Relaxed structures from a DFT study of these cases:
- an O vacancy with added N near the interface of amorphous Al2O3 on amorphous InGaZnO4
- an O vacancy near the interface of amorphous Al2O3 on amorphous InGaZnO4

They can include metastable forms and reference structures, such as a clean host or a free molecule. Learned potentials proposed many of the starting structures, and made any amorphous part.

A periodic cell (Al52Ga20In20NO157Zn20, charge +3, net moment 2 μB), relaxed in HSE06:
270
Lattice="11 0 0 0 11 0 0 0 25.6374" pbc="T T T"
O 7.602 9.477 0.228
O 0.282 9.918 0.242
Ga 8.332 3.764 0.302
In 2.622 3.963 0.505
O 5.704 7.197 0.625
Zn 6.966 0.245 0.685
Zn 3.568 0.549 0.671
In 9.429 9.085 1.05
Ga 5.718 5.319 1.07
O 9.017 5.34 1.065
In 10.986 6.143 1.147
In 3.599 7.522 1.082
O 1.419 7.722 1.14
O 5.882 3.241 1.181
O 3.868 5.397 1.338
O 3.103 2.213 1.646
O 9.117 2.691 1.606
Zn 0.024 2.905 1.618
O 3.356 9.833 1.617
O 0.43 0.974 1.733
Zn 1.478 9.659 1.827
O 0.955 4.491 2.194
O 5.847 0.303 2.361
O 9.671 7.556 2.526
O 8.801 10.602 2.461
Ga 5.813 2.131 2.573
O 6.404 5.597 2.863
Zn 8.463 5.835 2.896
Ga 10.368 0.32 3.057
O 4.308 7.717 3.095
Ga 2.861 2.028 3.434
Zn 8.849 2.893 3.492
O 0.408 9.751 3.486
In 4.283 9.902 3.489
O 7.161 2.102 3.84
O 1.054 6.724 3.757
O 4.607 2.703 3.891
Zn 4.98 4.715 3.931
Ga 1.377 4.884 3.973
Ga 10.75 8.009 3.957
In 7.363 10.933 4.104
O 2.955 0.39 4.211
O 9.319 4.578 4.24
Zn 2.869 7.15 4.251
In 6.024 7.356 4.296
O 1.681 3.027 4.373
O 10.132 1.487 4.465
O 6.015 9.414 4.472
O 3.228 5.22 4.618
O 7.914 6.965 4.988
Zn 1.611 10.207 5.002
O 2.966 8.848 5.144
Ga 5.719 2.447 5.478
O 6.147 4.26 5.527
O 8.739 10.089 5.46
Zn 0.148 2.965 5.626
O 10.669 8.187 5.766
O 6.567 0.923 5.946
O 0.871 4.893 5.907
In 8.222 5.063 5.883
O 5.12 6.849 6.181
In 9.778 0.553 6.408
In 2.81 4.067 6.398
O 4.173 2.398 6.649
In 8.663 8.277 6.551
Zn 0.284 6.542 6.654
O 0.823 10.767 6.707
In 3.86 8.275 6.923
O 9.772 2.602 7.029
Zn 2.781 0.916 7.062
O 1.548 2.537 7.182
Zn 5.645 5.34 7.332
O 9.395 6.331 7.283
O 4.186 10.366 7.343
O 1.737 7.65 7.584
In 6.323 10.817 7.629
O 7.423 4.475 7.75
O 7.068 8.854 7.816
Ga 0.779 9.248 7.782
O 8.397 0.464 8.061
O 4.003 4.549 8.158
In 8.059 2.579 8.389
O 10.091 9.043 8.549
Ga 4.369 2.645 8.607
O 6.071 1.88 8.696
In 0.241 3.025 8.718
Zn 8.611 5.576 8.893
O 4.208 8.244 9.015
O 3.301 1.092 9.099
Ga 3.855 10.136 9.238
O 1.917 9.718 9.274
O 9.437 3.87 9.524
O 5.94 6.011 9.531
O 10.909 1.188 9.627
Zn 2.16 7.628 9.569
In 6.3 8.116 9.595
In 9.345 10.915 9.811
O 5.665 10.322 9.917
Zn 1.61 0.488 10.006
O 1.56 3.881 10.072
Ga 4.378 5.203 10.129
Ga 9.916 7.911 10.09
O 8.273 7.05 10.154
O 4.344 3.346 10.417
O 0.394 6.917 10.369
Zn 6.191 1.284 10.564
O 8.151 1.538 10.563
O 3.044 6.391 10.768
O 9.713 9.419 11.163
Ga 2.72 2.969 11.258
Zn 6.993 5.846 11.393
In 9.144 3.081 11.47
In 1.099 5.33 11.575
O 3.44 9.264 11.595
O 2.099 1.3 11.682
O 5.131 5.684 12.023
Ga 4.245 7.359 11.97
O 6.005 8.2 11.96
Zn 5.115 10.217 12.075
O 5.331 1.145 12.227
O 7.998 4.543 12.342
O 10.861 3.544 12.354
O 2.625 4.134 12.667
Ga 9.967 9.391 12.992
Ga 1.1 1.024 13.141
Ga 2.344 9.117 13.08
O 10.361 0.226 13.229
O 0.582 8.457 13.414
Zn 4.316 4.584 13.453
O 0.426 5.71 13.554
O 3.36 7.628 13.559
Ga 6.785 8.465 13.73
O 8.58 8.491 13.703
Ga 6.049 1.781 13.757
O 7.903 2.091 13.796
O 6.004 10.121 13.945
O 5.903 3.62 14.032
Al 7.714 4.021 14.018
O 2.003 10.677 13.978
Al 0.12 4.037 14.086
O 0.775 2.309 14.377
Al 0.641 7.075 14.596
In 9.653 1.501 14.739
O 9.454 3.76 14.868
O 7.498 5.575 14.979
O 4.188 5.715 15.281
O 5.848 7.63 15.252
O 5.177 1.26 15.357
Al 3.764 7.545 15.357
O 3.606 9.44 15.361
Al 5.092 10.467 15.387
O 2.048 6.841 15.609
O 10.316 7.224 15.736
O 3.116 3.398 15.782
Al 5.874 5.699 15.824
Al 2.132 10.382 15.765
O 0.771 4.291 15.882
O 9.171 10.516 15.927
Al 2.514 5.094 16.024
Al 8.708 6.465 15.998
Al 1.462 2.546 16.115
O 2.266 0.998 16.351
Al 4.629 2.703 16.385
O 0.64 9.569 16.372
N 8.123 10.948 16.445
O 8.292 8.139 16.525
O 10.592 1.952 16.59
Al 9.976 8.807 16.59
Al 9.795 3.59 16.748
O 5.785 4.059 16.713
O 5.633 9.735 16.89
Al 6.598 8.198 16.977
O 8.065 2.763 17.238
O 8.926 5.127 17.163
O 3.975 7.631 17.319
O 6.64 6.332 17.393
Al 7.275 4.338 17.627
O 2.836 10.172 17.742
O 2.506 5.236 17.801
O 4.332 1.944 17.944
Al 4.277 9.251 17.929
Al 7.898 1.205 17.98
O 1.586 2.631 18.063
Al 1.14 9.595 18.134
Al 2.684 1.088 18.193
Al 2.774 6.855 18.387
O 10.336 3.536 18.524
O 10.208 9.088 18.457
O 1.406 7.94 18.599
O 6.498 0.524 18.701
Al 10.937 1.817 18.664
Al 1.217 4.325 18.701
O 0.915 0.22 18.814
O 9.374 0.832 18.82
O 6.758 8.457 18.759
O 0.149 5.736 18.904
Al 7.236 6.751 19.178
O 7.522 4.725 19.337
Al 9.482 5.045 19.277
O 8.986 6.833 19.34
Al 10.746 7.399 19.326
Al 5.131 1.504 19.516
O 4.588 9.319 19.687
Al 9.518 10.293 19.672
O 3.369 0.885 19.913
Al 6.404 9.929 19.86
O 3.506 6.714 19.979
O 0.512 1.929 20.439
O 1.935 4.251 20.37
O 5.99 6.359 20.379
O 6.029 2.79 20.467
O 8.038 10.153 20.518
Al 1.023 0.208 20.728
Al 6.175 4.604 20.838
Al 4.898 7.737 20.802
O 2.094 9.753 20.824
O 5.591 0.338 20.911
O 9.813 4.708 20.983
O 0.143 7.474 21.03
Al 3.787 10.45 20.989
Al 2.997 5.474 21.119
O 10.511 10.334 21.061
Al 1.343 3.002 21.504
O 6.256 8.771 21.473
O 4.414 4.55 21.666
Al 6.634 1.651 21.848
Al 1.7 8.182 21.8
Al 0.1 5.778 21.87
O 3.645 8.279 22.018
O 1.866 6.299 22.183
Al 7.634 9.614 22.168
O 8.294 2.342 22.258
O 7.219 4.851 22.326
Al 8.897 4.199 22.425
O 1.027 0.479 22.521
O 2.723 2.452 22.521
O 0.498 3.998 22.652
O 3.887 10.936 22.778
Al 4.176 3.351 22.946
Al 10.645 10.242 22.878
O 7.026 0.103 23.015
O 9.11 9.079 22.992
O 5.634 2.374 23.145
O 9.816 5.941 23.117
Al 2.488 0.852 23.322
O 0.811 8.876 23.283
O 5.066 6.477 23.546
Al 6.605 5.778 23.719
Al 4.176 7.937 23.652
Al 9.31 7.466 23.78
Al 5.38 10.856 23.751
Al 8.738 1.728 23.879
O 10.03 0.533 24.172
O 9.352 3.544 24.201
O 7.608 7.184 24.192
O 5.394 9.148 24.249
Al 0.139 3.932 24.342
O 4.101 3.484 24.703
O 2.86 8.058 24.781
O 2.159 0.521 24.971
Al 5.751 2.648 25.04
Al 1.074 8.408 25.024
O 6.721 4.631 25.108
O 5.231 0.818 25.247
O 7.537 1.969 25.183
O 1.042 5.132 25.231
O 10.307 7.671 25.233
Al 6.582 8.236 25.197
O 0.607 2.569 25.338
Al 0.458 0.747 25.503

A periodic cell (Al52Ga20In20NO157Zn20, charge +2, net moment 1 μB), relaxed in HSE06:
270
Lattice="11 0 0 0 11 0 0 0 25.6374" pbc="T T T"
O 7.615 9.482 0.231
O 0.302 9.928 0.241
Ga 8.352 3.771 0.302
In 2.632 3.97 0.491
Zn 6.976 0.253 0.682
Zn 3.584 0.56 0.678
O 5.732 7.202 0.652
Ga 5.728 5.32 1.079
O 9.027 5.347 1.074
In 3.618 7.526 1.08
O 1.436 7.729 1.145
In 9.444 9.095 1.051
O 5.888 3.249 1.19
In 10.999 6.152 1.157
O 3.877 5.404 1.33
O 3.107 2.226 1.643
O 9.129 2.7 1.614
Zn 0.035 2.913 1.615
O 3.372 9.836 1.61
O 0.438 0.982 1.734
Zn 1.492 9.665 1.831
O 0.961 4.497 2.197
O 5.856 0.308 2.358
O 9.672 7.564 2.532
O 8.813 10.607 2.466
Ga 5.831 2.135 2.582
O 6.407 5.59 2.879
Zn 8.467 5.837 2.906
Ga 10.379 0.327 3.06
O 4.309 7.713 3.098
Ga 2.864 2.032 3.43
Zn 8.858 2.893 3.5
O 0.414 9.753 3.486
In 4.291 9.898 3.486
O 7.176 2.094 3.849
O 1.048 6.723 3.756
O 4.612 2.695 3.893
Zn 4.986 4.707 3.955
Ga 1.375 4.88 3.977
Ga 10.749 8.014 3.965
In 7.369 10.929 4.111
O 2.951 0.381 4.179
Zn 2.867 7.145 4.245
O 9.311 4.58 4.251
In 6.022 7.347 4.309
O 1.679 3.019 4.375
O 10.136 1.485 4.474
O 6.024 9.404 4.457
O 3.224 5.214 4.618
O 7.908 6.958 5.01
Zn 1.62 10.211 5.003
O 2.966 8.844 5.138
Ga 5.694 2.431 5.501
O 6.137 4.239 5.547
O 8.74 10.084 5.472
Zn 0.144 2.96 5.642
O 10.66 8.178 5.773
O 6.526 0.891 5.939
O 0.863 4.888 5.899
In 8.21 5.049 5.899
O 5.107 6.836 6.186
In 9.77 0.553 6.424
In 2.799 4.062 6.405
O 4.14 2.375 6.648
In 8.658 8.271 6.578
Zn 0.269 6.528 6.66
O 0.816 10.757 6.702
In 3.843 8.263 6.927
O 9.75 2.602 7.035
Zn 2.739 0.907 7.091
O 1.521 2.542 7.193
O 9.391 6.313 7.299
O 4.15 10.354 7.343
Zn 5.64 5.351 7.383
O 1.722 7.636 7.575
In 6.292 10.806 7.643
O 7.421 4.464 7.762
O 7.047 8.838 7.828
Ga 0.757 9.233 7.775
O 8.371 0.453 8.061
O 3.98 4.531 8.151
In 8.047 2.569 8.416
O 10.065 9.012 8.534
Ga 4.341 2.637 8.61
O 6.05 1.884 8.684
In 0.221 3.011 8.748
Zn 8.613 5.55 8.916
O 4.184 8.234 9.015
O 3.271 1.081 9.105
Ga 3.824 10.121 9.243
O 1.885 9.699 9.267
O 5.914 5.991 9.501
O 10.895 1.137 9.568
O 9.417 3.841 9.566
Zn 2.132 7.606 9.564
In 6.273 8.101 9.613
In 9.313 10.898 9.813
O 5.64 10.335 9.881
Zn 1.587 0.46 10.03
O 1.546 3.868 10.085
Ga 9.898 7.891 10.097
Ga 4.371 5.187 10.157
O 8.255 7.026 10.166
O 4.323 3.329 10.415
O 0.373 6.889 10.366
Zn 6.161 1.27 10.551
O 8.126 1.522 10.562
O 3.023 6.375 10.754
O 9.709 9.408 11.152
Ga 2.706 2.954 11.279
Zn 6.989 5.838 11.422
In 9.103 3.04 11.535
In 1.082 5.309 11.601
O 3.382 9.284 11.582
O 2.048 1.297 11.69
O 5.942 8.214 11.879
O 5.117 5.679 12.006
Ga 4.206 7.354 11.955
Zn 5.061 10.22 12.075
O 5.295 1.147 12.206
O 10.857 3.486 12.359
O 8.002 4.548 12.373
O 2.631 4.138 12.666
Ga 9.903 9.385 12.999
Ga 1.027 1.02 13.144
Ga 2.266 9.092 13.06
O 10.299 0.219 13.233
O 0.507 8.431 13.416
Zn 4.311 4.61 13.497
O 3.251 7.578 13.501
O 0.376 5.666 13.56
O 8.495 8.488 13.647
Ga 6.04 1.791 13.726
Ga 6.703 8.42 13.715
O 7.898 2.068 13.784
O 5.968 10.117 13.909
O 5.904 3.616 13.998
O 1.944 10.66 13.956
Al 0.079 3.989 14.102
Al 7.707 4.028 14.062
O 0.749 2.279 14.406
Al 0.575 7.038 14.608
In 9.588 1.418 14.843
O 9.435 3.708 14.883
O 7.504 5.565 15.019
O 5.687 7.525 14.996
O 5.134 1.276 15.306
O 4.146 5.667 15.304
Al 3.761 7.511 15.291
O 3.573 9.421 15.306
Al 5.012 10.492 15.31
O 2.011 6.816 15.584
O 10.254 7.223 15.745
Al 2.121 10.366 15.736
O 3.087 3.377 15.786
Al 5.867 5.816 15.849
O 0.735 4.264 15.905
Al 2.492 5.08 16.026
O 9.224 10.546 15.981
Al 1.458 2.518 16.13
Al 8.595 6.489 16.135
O 2.275 0.968 16.347
Al 4.63 2.725 16.371
O 0.671 9.548 16.369
O 8.299 8.197 16.535
Al 9.999 8.853 16.533
O 10.616 1.944 16.643
O 5.772 4.07 16.702
N 8.152 10.794 16.739
Al 9.848 3.608 16.752
O 5.561 9.84 16.846
O 8.094 2.798 17.22
O 9.011 5.126 17.213
Al 7.147 9.255 17.213
O 3.941 7.6 17.284
O 6.793 6.24 17.383
Al 7.277 4.376 17.609
O 2.484 5.227 17.801
O 2.865 10.145 17.754
O 4.36 1.925 17.925
Al 4.297 9.188 17.899
Al 7.959 1.244 17.966
O 1.626 2.614 18.074
Al 1.155 9.596 18.13
Al 2.715 1.064 18.181
Al 2.758 6.849 18.368
O 10.398 3.547 18.546
O 10.211 9.125 18.464
O 1.401 7.945 18.611
O 6.555 0.533 18.733
Al 10.971 1.822 18.667
Al 1.214 4.314 18.715
O 0.942 0.215 18.824
O 6.917 8.645 18.812
O 9.399 0.898 18.903
O 0.176 5.748 18.976
Al 7.252 6.85 19.046
Al 9.48 5.051 19.255
O 8.991 6.853 19.301
Al 10.743 7.421 19.324
O 7.554 4.671 19.352
Al 5.153 1.521 19.503
O 4.643 9.31 19.676
Al 9.535 10.335 19.701
O 3.4 0.879 19.909
O 3.523 6.729 19.958
Al 6.43 10.004 19.972
O 6.041 6.426 20.291
O 1.976 4.242 20.37
O 0.554 1.928 20.452
O 6.026 2.807 20.475
O 8.074 10.242 20.611
Al 1.054 0.212 20.73
Al 6.247 4.648 20.77
Al 4.92 7.752 20.787
O 2.123 9.754 20.835
O 5.599 0.369 20.94
O 9.813 4.732 20.98
O 0.128 7.506 21.041
Al 3.804 10.451 20.984
Al 3.019 5.488 21.094
O 10.55 10.331 21.077
Al 1.378 3.01 21.506
O 6.277 8.806 21.511
O 4.456 4.604 21.656
Al 6.648 1.688 21.848
Al 0.102 5.793 21.838
Al 1.706 8.185 21.791
O 3.672 8.272 22.015
O 1.872 6.309 22.151
Al 7.667 9.637 22.223
O 8.306 2.363 22.264
O 7.237 4.883 22.31
Al 8.909 4.211 22.416
O 1.062 0.485 22.532
O 2.764 2.47 22.523
O 0.514 4.002 22.645
O 3.907 10.934 22.784
Al 4.212 3.393 22.929
Al 10.679 10.251 22.885
O 9.142 9.091 23.029
O 7.047 0.129 23.055
O 9.848 5.945 23.127
O 5.659 2.404 23.154
Al 2.521 0.871 23.325
O 0.837 8.879 23.291
O 5.093 6.494 23.584
Al 6.628 5.783 23.718
Al 4.196 7.951 23.652
Al 9.338 7.467 23.789
Al 5.396 10.866 23.76
Al 8.743 1.733 23.879
O 10.05 0.55 24.174
O 9.363 3.555 24.205
O 7.633 7.188 24.201
Al 0.149 3.953 24.332
O 5.409 9.159 24.267
O 4.12 3.513 24.694
O 2.88 8.062 24.784
O 2.18 0.544 24.975
Al 5.765 2.668 25.04
Al 1.094 8.413 25.028
O 6.737 4.634 25.11
O 5.24 0.837 25.25
O 7.553 1.98 25.194
O 1.053 5.146 25.233
O 10.327 7.675 25.246
Al 6.597 8.233 25.204
O 0.621 2.588 25.337
Al 0.476 0.762 25.499

A periodic cell (Al52Ga20In20NO157Zn20, charge +2, net moment 1 μB), relaxed in HSE06:
270
Lattice="11 0 0 0 11 0 0 0 25.6374" pbc="T T T"
O 7.612 9.471 0.228
O 0.298 9.915 0.247
Ga 8.352 3.759 0.303
In 2.635 3.955 0.493
Zn 6.969 0.237 0.683
Zn 3.582 0.544 0.667
O 5.73 7.197 0.657
In 9.44 9.085 1.049
Ga 5.728 5.311 1.077
O 9.028 5.334 1.078
In 3.614 7.516 1.082
O 1.43 7.716 1.144
O 5.877 3.229 1.183
In 10.995 6.14 1.15
O 3.877 5.392 1.328
O 3.1 2.208 1.641
O 9.13 2.687 1.611
Zn 0.038 2.899 1.617
O 3.368 9.824 1.609
O 0.437 0.968 1.736
Zn 1.489 9.654 1.833
O 0.958 4.487 2.198
O 5.848 0.297 2.358
O 9.668 7.554 2.529
O 8.81 10.597 2.466
Ga 5.823 2.124 2.58
O 6.403 5.579 2.876
Zn 8.463 5.83 2.908
Ga 10.375 0.319 3.064
O 4.304 7.707 3.101
Ga 2.855 2.024 3.43
Zn 8.855 2.889 3.496
O 0.412 9.745 3.487
In 4.289 9.895 3.483
O 7.174 2.09 3.837
O 1.049 6.721 3.756
O 4.603 2.691 3.89
Zn 4.978 4.703 3.948
Ga 1.373 4.878 3.976
Ga 10.746 8.006 3.959
In 7.366 10.928 4.107
O 2.946 0.374 4.178
O 9.305 4.573 4.257
Zn 2.864 7.143 4.254
In 6.014 7.343 4.31
O 1.675 3.017 4.38
O 10.135 1.481 4.477
O 6.022 9.401 4.458
O 3.22 5.211 4.62
O 7.9 6.952 5.006
Zn 1.615 10.205 5.004
O 2.965 8.843 5.143
Ga 5.673 2.435 5.5
O 6.126 4.238 5.548
O 8.736 10.096 5.475
Zn 0.13 2.969 5.64
O 10.65 8.178 5.765
O 6.512 0.898 5.923
O 0.856 4.895 5.898
In 8.202 5.045 5.904
O 5.096 6.838 6.189
In 9.767 0.561 6.436
In 2.786 4.063 6.407
In 8.65 8.275 6.565
O 4.122 2.374 6.651
Zn 0.26 6.535 6.661
O 0.823 10.762 6.707
In 3.84 8.271 6.932
O 9.728 2.617 7.031
Zn 2.715 0.911 7.102
O 1.503 2.551 7.2
O 9.379 6.318 7.295
Zn 5.624 5.353 7.384
O 4.152 10.361 7.36
O 1.711 7.649 7.582
In 6.287 10.819 7.622
O 7.401 4.475 7.772
O 7.024 8.853 7.791
Ga 0.755 9.25 7.795
O 8.357 0.459 8.062
O 3.968 4.532 8.155
In 8.031 2.578 8.422
O 10.059 9.04 8.539
Ga 4.323 2.639 8.615
O 6.027 1.872 8.679
In 0.194 3.026 8.749
Zn 8.599 5.568 8.922
O 4.176 8.241 9.019
O 3.263 1.078 9.116
O 1.884 9.699 9.292
Ga 3.822 10.124 9.258
O 10.892 1.128 9.514
O 5.886 6.016 9.513
O 9.398 3.861 9.569
Zn 2.113 7.605 9.568
In 6.268 8.117 9.576
In 9.302 10.92 9.827
O 5.638 10.312 9.935
Zn 1.571 0.469 10.035
O 1.523 3.878 10.084
O 8.233 7.087 10.118
Ga 9.884 7.929 10.104
Ga 4.35 5.194 10.167
O 4.296 3.333 10.42
O 0.343 6.899 10.357
Zn 6.154 1.272 10.548
O 8.11 1.557 10.53
O 3 6.392 10.769
O 9.707 9.436 11.177
Ga 2.673 2.964 11.278
Zn 6.947 5.988 11.443
In 9.024 3.099 11.556
In 1.024 5.316 11.592
O 3.429 9.274 11.599
O 2.018 1.306 11.695
O 6.007 8.11 11.941
O 5.07 5.656 12.012
Ga 4.207 7.352 11.964
Zn 5.083 10.234 12.09
O 5.286 1.171 12.21
O 8.003 4.712 12.344
O 10.795 3.569 12.359
O 2.585 4.139 12.673
Ga 9.934 9.411 13.038
Ga 2.322 9.126 13.09
O 10.288 0.256 13.213
Ga 1.023 1.021 13.17
O 0.562 8.463 13.415
O 7.902 2.247 13.502
Zn 4.259 4.606 13.488
O 0.396 5.715 13.573
O 3.35 7.638 13.559
O 8.561 8.408 13.634
Ga 6.054 1.865 13.689
Ga 6.777 8.432 13.728
O 5.993 10.09 13.889
O 5.891 3.682 14.043
Al 7.7 4.114 13.986
O 1.968 10.683 13.98
Al 0.09 4.03 14.105
O 0.739 2.319 14.383
Al 0.632 7.085 14.612
In 9.488 1.504 14.747
O 9.414 3.748 14.893
O 7.5 5.607 15.003
O 5.23 1.28 15.299
O 4.189 5.724 15.29
O 5.838 7.628 15.25
O 3.627 9.466 15.34
Al 3.769 7.559 15.36
Al 5.128 10.481 15.355
O 2.055 6.848 15.605
O 3.126 3.402 15.764
Al 5.874 5.696 15.848
O 10.321 7.233 15.757
Al 2.144 10.387 15.769
O 0.786 4.308 15.871
O 9.329 10.333 15.89
Al 2.507 5.096 16.023
Al 8.732 6.458 16.022
N 8.417 0.277 16.103
Al 1.443 2.545 16.113
O 2.287 1.009 16.341
Al 4.645 2.703 16.351
O 0.719 9.508 16.401
O 10.649 1.982 16.626
O 8.288 8.09 16.569
Al 9.967 8.831 16.619
O 5.798 4.05 16.712
Al 9.771 3.558 16.781
O 5.671 9.745 16.859
Al 6.602 8.187 16.975
O 8.922 5.117 17.19
O 8.079 2.751 17.263
O 3.989 7.656 17.314
O 6.602 6.325 17.421
Al 7.278 4.302 17.651
Al 7.972 1.077 17.798
O 2.516 5.247 17.8
O 2.883 10.195 17.75
O 4.384 1.926 17.905
Al 4.32 9.273 17.922
O 1.63 2.641 18.073
Al 1.188 9.587 18.14
Al 2.72 1.102 18.181
Al 2.802 6.862 18.386
O 10.362 3.546 18.546
O 10.245 9.067 18.488
Al 10.954 1.807 18.624
O 6.568 0.494 18.662
Al 1.224 4.327 18.7
O 1.453 7.948 18.655
O 0.952 0.214 18.82
O 9.402 0.803 18.789
O 6.747 8.454 18.762
O 0.165 5.75 18.913
Al 7.244 6.749 19.175
Al 9.497 5.053 19.275
Al 10.763 7.411 19.338
O 7.524 4.73 19.353
O 8.994 6.835 19.357
Al 5.207 1.503 19.466
O 4.61 9.335 19.69
Al 9.548 10.294 19.665
Al 6.444 9.942 19.84
O 3.428 0.914 19.893
O 3.547 6.707 19.971
O 0.529 1.926 20.431
O 1.95 4.259 20.372
O 6.02 6.372 20.409
O 6.048 2.799 20.461
O 8.072 10.125 20.518
Al 1.035 0.212 20.725
Al 6.201 4.611 20.836
Al 4.919 7.752 20.794
O 2.134 9.777 20.848
O 5.644 0.35 20.887
O 9.825 4.717 20.987
O 0.156 7.481 21.048
Al 3.824 10.493 20.961
Al 3.019 5.479 21.114
O 10.532 10.331 21.066
Al 1.359 3.001 21.493
O 6.262 8.786 21.491
O 4.436 4.559 21.674
Al 6.656 1.661 21.83
Al 1.726 8.186 21.801
Al 0.117 5.779 21.867
O 3.659 8.239 22.026
O 1.882 6.293 22.181
Al 7.657 9.612 22.163
O 8.315 2.341 22.259
O 7.238 4.844 22.337
Al 8.918 4.191 22.424
O 1.037 0.485 22.527
O 2.742 2.448 22.514
O 0.509 3.986 22.651
O 3.92 10.942 22.762
Al 4.196 3.345 22.936
Al 10.664 10.239 22.877
O 7.054 0.105 23.018
O 9.128 9.075 23
O 5.658 2.373 23.141
O 9.843 5.934 23.13
Al 2.509 0.845 23.311
O 0.834 8.878 23.29
O 5.085 6.465 23.61
Al 6.628 5.766 23.73
Al 4.192 7.924 23.657
Al 5.406 10.847 23.742
Al 9.329 7.462 23.781
Al 8.742 1.713 23.877
O 10.042 0.528 24.179
O 9.366 3.535 24.209
O 7.629 7.174 24.202
Al 0.151 3.927 24.339
O 5.404 9.142 24.257
O 4.115 3.473 24.695
O 2.875 8.053 24.787
O 2.177 0.516 24.964
Al 5.764 2.64 25.038
Al 1.089 8.406 25.027
O 6.741 4.622 25.122
O 5.244 0.81 25.24
O 7.549 1.962 25.189
O 1.052 5.125 25.234
O 10.321 7.669 25.238
Al 6.592 8.223 25.2
O 0.625 2.565 25.339
Al 0.475 0.742 25.499
